Computed properties of SrCo3B (Imma)

SrCo3B was derived from SrNi3B (Imma; itself a constructed crystal) by replacing Ni by Co.

We optimised the atoms and lattice with plane-wave r2SCAN in our DFT code, keeping the symmetry. We then ran PBEsol+SOC (VASP) on the result. For comparison we relaxed it with the hybrid HISS (our DFT code) and PBEsol (our DFT code).

Computing times, on virtual CPUs of a shared AMD EPYC server
Method | k-points | One run
r2SCAN (our DFT code) | 7×7×7 | 91 s on 2 CPUs
PBEsol (our DFT code) | 7×7×7 | 1.7 min on 1 CPU
PBEsol+SOC (VASP) | 7×7×7 | not given
r2SCAN (our DFT code, second run) | 7×7×7 | 87 s on 2 CPUs
HISS (our DFT code) | 7×7×7 | 70 s on 16 CPUs
One run is the wall time to compute the 10-atom cell from scratch, at fixed geometry with those k-points, plus any analysis of its bands, orbitals and charges, which differs between methods.

r2SCAN tends to overstate a metal's moments. HISS tends to make a metal's bands too wide and its moments too large, so a GGA is often nearer to measurement. HISS is a doubly range-separated hybrid on PBE, with exact exchange only at middle range. The density of states is a broadened average over interpolated bands, and can be 20% or more from the value at the Fermi level itself. Bulk SrCo3B was computed with parallel spins. At its relaxed geometry under PBEsol, the lower of two antiparallel starts ends about 30 meV per magnetic atom higher, and no other order was tried. That test may not hold for r2SCAN, which finds much larger moments.

Orthorhombic, Imma (No. 74), with a = 5.038 Å, b = 7.901 Å, c = 7.512 Å
B 4e (0, 1/4, 0.093)
Co 4a (0, 0, 0), 8g (1/4, 0.103, 1/4)
Sr 4e (0, 1/4, 0.597)

Property | r2SCAN | HISS | PBEsol | PBEsol+SOC
Formation energy (eV/atom) | 0.055 | n/a | 0.029 | n/a
Spin moment per atom (μB) | 0.81 | 1.02 | 0.66 | 0.68
Volume per atom (Å³) | 14.95 | n/a | 14.32 | n/a
Bulk modulus (GPa) | 93 | n/a | 112 | n/a
Density of states at E_F (states/eV per atom) | 0.63 | 0.18 | 0.88 | 0.92
Shear modulus (GPa) | 29 | n/a | 50 | n/a

It has no band gap in r2SCAN, and the states at the Fermi level are mainly Co d. It has none in HISS either. GAM in the program VASP disagrees on the formation energy, giving 0.362 eV/atom.

At 0 K, PBEsol finds no imaginary vibration at the zone centre. In r2SCAN it is unstable against its elements.